Relaxed structures from a DFT study of randomly placed Mo vacancies in Mo2N (I41/amd); 3.1 per 100 lattice sites, or 5% of the Mo sites

They can include metastable forms, forms that only their symmetry keeps from distorting, and reference structures, such as a clean host or a free molecule. Many lattices were held, and may come from another functional. Learned potentials proposed many of the starting structures, and made any amorphous part.

A periodic cell (122 Mo and 64 N atoms), relaxed in PBEsol with the lattice free:
186
Lattice="-6.284 -10.5027 -4.0089 10.465 -6.2993 -4.0022 2.0972 -6.2989 12.0166" pbc="T T T"
Mo 2.095 -14.677 -6.193
Mo 4.224 -16.791 -6.002
Mo 4.196 -12.602 -5.977
N 4.186 -14.698 -5.947
N 2.083 -14.713 -4.106
N 6.254 -14.709 -4.075
N 2.089 -10.484 -4.119
N 6.257 -10.498 -4.059
Mo 6.26 -8.396 -4.06
Mo 2.097 -16.795 -4.022
Mo -2.078 -12.571 -4.021
Mo 2.096 -12.591 -4.008
Mo 6.282 -12.606 -4.033
N -2.062 -10.505 -3.948
Mo 8.374 -10.506 -3.855
Mo -0.01 -14.69 -3.83
Mo 4.171 -14.702 -3.84
Mo -0.004 -10.571 -3.787
Mo -4.129 -10.483 -3.847
Mo 4.145 -10.549 -3.832
Mo 8.379 -12.658 -2.168
Mo -4.149 -8.379 -2.158
Mo -4.157 -12.641 -2.148
Mo -0.018 -12.617 -2.115
Mo 4.175 -12.596 -2.135
Mo 2.097 -10.412 -2.117
Mo 4.101 -8.392 -2.07
Mo 8.365 -8.382 -2.13
Mo 2.068 -6.35 -2.056
Mo 4.18 -4.17 -2.119
Mo 4.189 -16.791 -1.995
Mo 2.073 -14.673 -2.009
Mo 6.32 -14.695 -1.974
N -2.09 -12.573 -1.959
Mo 6.273 -10.487 -1.959
N -2.083 -8.416 -1.98
Mo 0.055 -8.372 -2.001
N 2.084 -8.395 -1.994
N 6.266 -8.39 -1.964
Mo -2.07 -6.305 -1.953
Mo 6.289 -6.296 -1.986
N 2.067 -16.778 -1.927
N 6.325 -16.795 -1.92
N 6.281 -12.593 -1.937
N 2.079 -12.525 -1.919
N 2.086 -4.225 -1.896
N 6.282 -4.185 -1.912
N 4.164 -12.571 -0.053
N 8.378 -12.608 -0.084
N -4.161 -12.531 -0.079
N 4.165 -8.393 -0.075
N 0.004 -4.172 -0.072
Mo 4.17 -18.882 0.019
Mo -0.051 -14.708 -0.012
Mo 4.185 -14.701 -0.023
N 0.002 -12.549 -0.046
Mo -4.321 -10.482 0.024
Mo 4.238 -10.471 -0.001
Mo 8.378 -10.515 -0.013
N -0.016 -8.393 -0.047
N 8.395 -8.401 -0.041
Mo -0.056 -6.295 -0.032
Mo 4.226 -6.311 -0.006
N 4.184 -4.203 -0.031
Mo -0.028 -2.087 0.02
Mo 2.148 -16.83 0.138
N 4.178 -16.789 0.141
Mo 6.215 -16.798 0.115
Mo -2.063 -12.639 0.124
Mo 6.274 -12.564 0.148
Mo -2.078 -8.354 0.088
Mo 6.26 -8.4 0.119
Mo 2.061 -12.626 0.159
Mo 10.475 -8.361 0.179
Mo 2.095 -4.225 0.185
Mo -2.097 -14.674 1.843
Mo 2.121 -14.645 1.808
Mo 6.258 -14.643 1.797
N 0.02 -10.504 1.843
Mo 10.475 -10.481 1.825
Mo 6.249 -18.959 1.85
Mo 2.112 -18.949 1.862
Mo 6.263 -10.473 1.866
Mo -0.037 -8.434 1.929
Mo 6.271 -6.326 1.857
Mo 2.091 -6.209 1.908
Mo 0.004 -16.817 2.003
N 4.184 -14.708 2.029
N 8.38 -14.71 1.991
Mo -4.148 -12.589 2.012
Mo 0.022 -12.612 2.007
Mo 4.155 -12.595 2.034
Mo 8.356 -12.609 2.015
Mo 2.03 -10.597 2.03
Mo -2.015 -10.482 2.032
Mo 4.256 -8.403 1.967
Mo 0.047 -4.18 2.031
N 4.18 -18.882 2.063
N 0.013 -14.72 2.077
N 4.14 -10.455 2.096
N 8.362 -10.497 2.08
Mo 8.343 -8.395 2.058
N 0.014 -6.332 2.058
N 4.161 -6.345 2.086
Mo 4.169 -4.186 2.065
N 0.011 -2.091 2.104
N 6.28 -18.888 3.938
N 2.1 -14.771 3.861
N -2.082 -14.695 3.941
N 6.248 -14.726 3.857
Mo -2.055 -12.596 3.919
Mo 2.095 -12.628 3.939
N 10.464 -10.483 3.899
Mo -2.025 -8.406 3.881
Mo 6.253 -8.393 3.945
N 6.268 -6.311 3.927
Mo 2.13 -4.184 3.925
Mo 6.294 -21.018 3.967
N 2.102 -18.897 3.952
Mo 6.382 -16.805 4.024
Mo 6.246 -12.608 3.972
Mo 10.474 -12.587 3.99
Mo 0.009 -10.564 3.983
N 6.264 -10.507 3.953
N 2.091 -6.285 3.991
Mo 4.191 -18.883 4.136
Mo 1.996 -16.816 4.065
Mo -4.186 -14.735 4.128
Mo 4.178 -14.699 4.131
Mo 8.36 -14.71 4.098
N -2.105 -10.497 4.102
N 2.088 -10.534 4.063
Mo 0.023 -6.236 4.14
Mo 0.012 -14.705 4.166
Mo 4.163 -10.597 4.164
Mo 8.364 -10.483 4.159
Mo 4.163 -6.239 4.154
Mo 4.184 -16.827 5.83
Mo 4.182 -12.64 5.844
N 2.091 -8.417 5.784
Mo -0.001 -16.822 5.949
Mo 8.37 -16.793 5.858
Mo 6.369 -14.705 5.945
Mo -0.002 -12.633 5.881
Mo 8.371 -12.611 5.854
Mo 0.085 -8.386 5.903
Mo 4.102 -8.399 5.931
Mo 2.008 -14.723 5.956
N -2.108 -12.597 6.018
N 2.095 -12.624 6.049
Mo 6.293 -10.496 6.044
Mo 10.483 -10.5 5.99
Mo 2.1 -6.316 6.047
N 2.096 -4.202 6.04
Mo 2.092 -18.892 6.054
N -2.125 -16.822 6.096
N 6.271 -16.783 6.115
Mo -2.093 -14.709 6.06
Mo 10.428 -14.704 6.072
N 6.276 -12.628 6.08
N 10.46 -12.613 6.088
Mo 2.086 -10.5 6.098
N 6.271 -8.407 6.053
N 2.108 -16.781 6.154
Mo -2.078 -10.493 6.169
N 4.195 -12.636 7.915
N 8.356 -12.601 7.935
Mo 2.102 -8.397 7.918
Mo 0.012 -14.738 7.979
N 0.028 -12.621 7.968
Mo 0.012 -10.512 7.979
Mo 4.163 -10.523 8.031
Mo 8.331 -10.512 8.003
N -0.012 -8.394 7.968
N 4.205 -8.391 7.988
Mo 4.187 -6.291 7.993
Mo -2.077 -12.622 8.112
Mo 2.124 -12.557 8.148
Mo 6.286 -8.413 8.143
Mo 6.248 -12.554 8.166
Mo 10.465 -12.617 8.167
Mo 2.087 -6.288 9.832
Mo 2.097 -10.528 9.86
N 0.007 -10.48 10.083
Mo 4.234 -8.407 10.074
N 2.102 -6.297 11.914

A periodic cell (122 Mo and 64 N atoms), relaxed in PBEsol with the lattice free:
186
Lattice="-8.3962 4.2057 -7.9936 8.3931 4.2011 -7.9923 0.0031 -12.5727 -7.9728" pbc="T T T"
N 0.014 -4.185 -23.894
N -0.012 -2.083 -21.912
Mo 0.013 -4.167 -21.808
Mo 2.095 -4.166 -20.06
Mo -2.083 -4.171 -19.982
Mo -0.004 -6.259 -19.904
Mo -4.204 -6.247 -19.874
Mo 0.02 2.115 -19.86
N 2.094 -6.282 -19.827
Mo -0.012 -2.087 -19.801
Mo -4.206 -4.166 -18.074
Mo 0.005 -4.166 -18.089
Mo 4.19 -4.123 -18.109
N 2.098 0.027 -18.08
N 2.095 -4.19 -17.961
Mo -2.182 -2.036 -18.04
Mo -0.016 0.035 -17.979
Mo 0.03 4.205 -18.044
Mo -2.111 -6.254 -17.872
N -2.094 -4.123 -17.897
Mo 2.172 -2.073 -17.928
N -2.096 0.006 -17.86
Mo 2.062 -6.288 -17.763
Mo -4.178 -6.267 -16.054
Mo -4.288 -2.022 -16.067
Mo 0.09 2.141 -16.143
Mo -0.019 6.277 -16.13
Mo 0.01 -6.265 -15.997
Mo 4.163 -6.274 -15.974
N 4.181 -4.164 -16.034
N -4.152 -4.131 -15.99
N 0.001 -4.144 -16.025
Mo 4.184 -2.04 -16.042
N 0.078 0.08 -15.986
Mo 2.161 0.106 -16.012
N 0.017 4.227 -15.989
Mo 2.08 -8.376 -15.93
Mo 2.077 -4.232 -15.869
Mo 6.293 -4.172 -15.86
Mo -6.286 -4.129 -15.912
N -4.2 -8.39 -15.825
Mo -2.059 -4.258 -15.825
N 4.204 0.03 -15.841
Mo -2.096 4.238 -15.817
Mo 6.293 -6.276 -14.192
N 0.005 -2.067 -14.162
Mo -2.1 -6.258 -14.114
Mo 2.096 -6.285 -14.086
Mo -6.296 -6.246 -14.138
Mo 6.264 -2.154 -14.125
Mo -6.286 -2.053 -14.058
N 0.014 2.1 -14.073
Mo -2.104 6.286 -14.082
Mo 0.021 -4.156 -13.976
Mo -2.038 -2.138 -13.964
Mo 2.07 -2.138 -13.986
N 4.175 -2.08 -13.998
N -4.147 -2.036 -14.005
Mo 0.049 -0.008 -13.966
Mo -4.185 0.092 -13.979
Mo -2.1 2.137 -13.971
Mo 2.129 2.084 -13.99
N 4.197 2.115 -13.983
N 0.015 6.305 -14.037
Mo 4.178 -8.389 -13.932
N -4.202 -6.28 -13.941
N -0.001 -6.289 -13.903
N 4.212 -6.326 -13.883
Mo -4.178 -4.158 -13.909
Mo 4.187 -4.197 -13.949
Mo 0.03 4.195 -13.916
Mo 2.103 6.398 -13.939
Mo -4.182 -8.357 -13.753
Mo 0 -8.374 -13.836
N -4.191 2.106 -13.827
Mo -6.286 -4.162 -12.163
Mo -2.099 -4.146 -12.186
Mo -2.013 0.032 -12.184
Mo -2.033 4.159 -12.219
Mo 2.102 -8.397 -12.119
N 6.296 -6.285 -12.126
Mo 2.146 -4.175 -12.137
Mo -6.31 0.057 -12.118
Mo 2.119 4.204 -12.143
Mo -2.105 -8.342 -12.018
N -6.316 -6.253 -12.047
N 2.108 -6.278 -11.98
N -2.103 -6.221 -12.016
Mo 6.289 -4.184 -11.988
N -6.28 -2.065 -11.954
N 6.292 -2.075 -12.047
Mo -0.005 -2.04 -12.043
Mo 2.026 0.024 -12.049
Mo -0.014 2.085 -11.989
N 6.291 2.098 -11.955
N -2.116 6.26 -11.994
Mo 4.188 6.289 -11.972
N -2.089 -10.468 -11.896
Mo -4.197 -2.083 -11.93
N 2.091 -2.084 -11.888
Mo 4.177 -2.091 -11.932
N -2.094 -2.049 -11.899
Mo 6.413 0.003 -11.95
N -6.251 2.133 -11.897
N -2.127 2.102 -11.937
N 2.102 2.118 -11.904
Mo 4.19 2.088 -11.907
N 2.104 -10.502 -11.844
Mo -4.215 -6.274 -11.828
Mo 0.002 -6.284 -11.823
Mo 4.209 -6.248 -11.802
Mo 0.01 -8.348 -10.074
N -2.089 -4.172 -10.093
N 2.104 -4.154 -10.054
Mo 4.221 -4.145 -10.08
N -2.132 0.011 -10.085
Mo 0.019 0.007 -10.052
Mo 4.169 -0.001 -10.089
Mo 4.192 4.146 -10.108
N -6.27 4.21 -10.088
N -2.123 4.212 -10.116
N 2.094 4.192 -10.05
N 6.303 4.17 -10.06
N 2.095 -8.389 -10.022
Mo -4.187 -4.18 -9.973
Mo 0.01 -4.198 -9.984
Mo 6.33 -2.138 -9.967
N -6.293 0.025 -9.994
Mo -0.005 4.224 -10.029
N -2.11 -8.413 -9.938
Mo -2.107 -6.284 -9.908
Mo 2.078 -6.257 -9.872
Mo -4.221 -0.077 -9.898
N 2.095 0.004 -9.917
N 6.278 -0.043 -9.887
Mo -2.11 2.103 -9.878
Mo 6.29 2.062 -9.872
Mo -4.202 4.326 -9.933
Mo -2.074 -10.497 -9.802
Mo 2.12 -10.475 -9.774
Mo -2.119 -2.08 -9.832
Mo -6.32 -2.045 -9.844
Mo 2.074 -2.038 -9.79
Mo 2.079 2.044 -9.842
Mo -6.292 2.067 -9.844
Mo -4.167 2.078 -8.167
Mo -0.108 2.057 -8.182
Mo 0.002 -6.261 -8.09
Mo -0.074 -2.047 -8.13
Mo 4.252 2.049 -8.078
Mo 0.003 -10.472 -8.025
N 0.004 -8.354 -7.985
Mo -2.157 -4.161 -8
Mo 2.086 -4.182 -7.958
N 4.202 -4.159 -8.038
Mo -4.185 -2.084 -8.039
Mo 4.145 -2.072 -7.959
Mo -2.135 0.014 -7.99
N 0.013 0.006 -7.98
N 4.172 -0.015 -8.033
Mo -6.287 4.177 -7.993
Mo -2.119 4.163 -8
N 4.19 4.168 -8.037
Mo 6.312 4.155 -7.969
N -0.052 -4.159 -7.894
N -4.286 0.035 -7.88
N -0.021 4.143 -7.945
N 0.013 -2.092 -6.068
N -4.218 2.126 -6.074
N -0.003 2.085 -6.096
N -0.018 -6.269 -5.986
Mo -2.115 -2.03 -6.043
Mo 4.199 -0.079 -5.98
Mo -2.118 2.133 -6.016
N 4.173 2.052 -6
Mo 2.085 2.174 -5.954
Mo 0.014 -8.383 -5.893
Mo 2.117 -2.14 -5.946
Mo -0.054 -0.004 -5.891
Mo 0.036 -4.186 -5.817
Mo -4.172 0.001 -5.843
Mo 2.026 -0.021 -4.188
Mo -2.102 0.005 -4.148
Mo 0.029 -2.106 -3.981
Mo 0.016 2.065 -3.993
Mo 0.016 0.014 -2.027

A periodic cell (122 Mo and 64 N atoms), relaxed in PBEsol with the lattice free:
186
Lattice="-8.4002 8.3998 -0.0076 2.0898 2.1008 -11.9533 -10.4925 -10.4884 -3.9893" pbc="T T T"
N -12.588 -4.184 -15.859
Mo -14.692 -2.058 -14.11
Mo -6.314 -2.101 -14.068
Mo -8.39 -8.349 -14.012
Mo -10.407 -6.278 -13.991
N -8.4 -6.289 -14.02
Mo -6.408 -6.269 -14.018
Mo -8.398 -4.214 -14.039
N -12.595 -2.073 -14.018
N -12.596 2.096 -14.017
Mo -4.226 -4.2 -13.886
Mo -10.505 -2.159 -13.897
Mo -8.384 -0.027 -13.879
Mo -10.522 2.089 -13.863
Mo -12.525 -4.171 -13.783
N -8.398 -2.149 -13.797
N -4.212 -2.108 -13.843
Mo -12.611 0.017 -13.838
Mo -2.052 -0.025 -12.163
Mo -6.223 -4.226 -12.13
Mo -6.359 -0.031 -12.1
Mo -10.513 4.179 -12.143
Mo -2.081 4.187 -12.092
N -10.45 -6.275 -11.957
N -6.311 -6.29 -11.975
Mo -10.525 -4.179 -12.02
N -14.681 -2.067 -12.032
N -6.334 -2.137 -11.964
Mo -14.61 0.037 -12.027
Mo -10.503 -0.004 -12.016
N -6.294 2.054 -12.012
N -2.104 2.073 -11.976
Mo -6.332 4.171 -12.018
N -6.312 6.27 -11.994
Mo -4.178 6.327 -11.991
Mo -6.293 8.403 -11.961
Mo -12.529 -2.067 -11.924
N -2.135 -2.114 -11.949
Mo -12.602 2.103 -11.941
Mo -8.422 2.102 -11.881
Mo -8.418 6.297 -11.868
N -10.493 -2.096 -11.767
Mo -4.226 -2.149 -11.763
Mo 0.011 2.046 -11.825
N -10.49 2.11 -11.794
Mo -4.203 2.131 -11.802
Mo -8.486 -2.019 -11.737
Mo -4.191 4.171 -10.158
Mo -12.548 -4.239 -10.105
Mo -16.784 -0.051 -10.053
N -2.099 0.014 -10.073
Mo -0.008 0.001 -10.094
Mo -12.572 0.074 -10.128
Mo -8.438 0.054 -10.064
Mo -8.419 4.212 -10.125
N -10.483 -8.38 -9.961
N -10.469 -4.18 -9.96
N -6.333 -4.208 -10.042
Mo -4.206 -4.176 -10.042
N -6.307 0.016 -10.015
Mo -4.191 0.006 -9.984
N -10.508 4.212 -10.027
N -2.092 4.243 -10.008
Mo -10.523 -6.278 -9.865
N -14.662 -4.181 -9.886
Mo -14.712 -2.086 -9.939
Mo -6.324 -2.095 -9.865
N -14.682 0.015 -9.92
N -10.52 0.026 -9.921
Mo -14.689 2.1 -9.872
Mo -6.319 2.134 -9.919
Mo -2.107 2.129 -9.882
N -6.298 4.241 -9.922
Mo -6.328 6.333 -9.915
N -6.293 8.44 -9.881
Mo -8.421 -4.155 -9.848
Mo -2.128 -2.089 -9.839
Mo -10.497 2.107 -9.737
Mo -16.78 -2.068 -8.173
Mo -12.553 -6.272 -8.091
Mo -8.389 -6.266 -8.059
Mo -4.231 -2.102 -8.064
Mo -0.045 2.135 -8.061
N -4.226 4.236 -8.084
N -12.569 -4.164 -8.025
Mo -6.377 -4.196 -7.958
N -4.254 -4.197 -7.959
Mo -8.375 -2.133 -8.024
N -16.784 0.015 -7.955
N -12.611 -0.02 -8.048
N -8.43 -0.017 -7.974
Mo -2.126 0.039 -7.974
N 0.017 0.027 -8.016
Mo -8.449 2.121 -8.021
Mo -4.211 2.145 -8.049
N -8.409 4.215 -8.048
Mo -8.419 6.318 -8.031
Mo -4.194 6.318 -7.977
Mo -10.477 -8.375 -7.86
Mo -10.42 -4.228 -7.889
Mo -12.662 -2.089 -7.883
Mo -6.305 -0.006 -7.929
N -4.217 0.025 -7.906
Mo -12.64 2.089 -7.931
Mo -10.53 4.226 -7.928
Mo -2.066 4.228 -7.93
Mo -14.683 -4.167 -7.809
Mo -14.705 0.026 -7.808
Mo -10.515 0.011 -7.825
Mo -6.304 4.238 -7.836
Mo -6.286 8.413 -7.808
N -8.406 -4.198 -7.73
Mo -6.353 -2.017 -6.179
Mo -2.093 2.147 -6.176
Mo -10.472 -6.332 -6.119
N -16.803 -2.091 -6.076
Mo -2.139 -2.091 -6.128
Mo -10.513 -2.036 -6.054
Mo -6.3 2.126 -6.097
Mo -6.31 6.334 -6.069
N -12.585 -6.269 -6.005
N -8.411 -6.295 -6.001
Mo -14.658 -2.091 -6.03
N -8.414 -2.094 -5.97
N -4.247 -2.138 -5.983
Mo -14.717 2.056 -6.03
Mo -10.542 2.085 -6.043
N -4.181 2.081 -5.952
Mo -8.384 4.197 -5.965
Mo -4.155 4.217 -5.993
Mo -12.607 -4.116 -5.93
Mo -16.74 0.018 -5.866
Mo -12.606 0.005 -5.936
Mo -8.415 -0.004 -5.882
N -8.403 2.117 -5.948
Mo -12.585 4.106 -5.883
N -8.435 6.315 -5.947
Mo -8.376 8.403 -5.937
N -12.591 -2.065 -5.786
Mo -4.226 -0.018 -5.833
N -12.619 2.065 -5.817
Mo -6.3 4.203 -4.211
N -10.52 -6.271 -4.084
Mo -14.721 -4.158 -4.15
N -6.28 -2.138 -4.11
Mo -14.837 0.003 -4.116
Mo -10.407 0.004 -4.102
N -2.078 2.118 -4.108
Mo -10.459 4.181 -4.086
N -10.478 6.3 -4.059
N -6.331 -6.309 -3.991
Mo -6.283 -4.23 -3.98
Mo -16.817 -2.138 -3.958
N -14.709 -2.078 -3.966
N -10.493 -2.087 -3.999
Mo -6.28 -0.018 -4.023
Mo -2.112 0.017 -4.04
N -10.486 2.095 -4
N -6.253 2.112 -4.001
N -6.272 6.304 -3.972
Mo -8.436 -6.255 -3.929
Mo -12.576 -6.211 -3.916
Mo -10.584 -4.149 -3.926
Mo -8.401 -2.08 -3.894
Mo -4.186 -2.129 -3.897
Mo -8.393 2.068 -3.878
Mo -8.384 6.286 -3.874
Mo -4.174 2.065 -3.849
Mo -4.21 -4.157 -2.116
Mo -8.411 -0.054 -2.144
Mo -4.19 -0.014 -2.122
Mo -8.379 4.156 -2.118
N -6.3 4.193 -2.136
Mo -8.385 8.378 -2.144
Mo -6.294 -2.122 -2.021
Mo -2.115 -2.105 -1.967
N -10.535 -0.03 -2.023
Mo -2.148 2.114 -2.021
N -10.508 4.177 -2.001
Mo -4.209 4.185 -2.006
N -6.314 -0.028 -1.929
N -2.09 0.011 -1.95
Mo -10.489 2.09 -1.933
Mo -6.278 2.08 -1.909
Mo -6.284 6.307 -1.883
N -0.035 0.013 -0.088
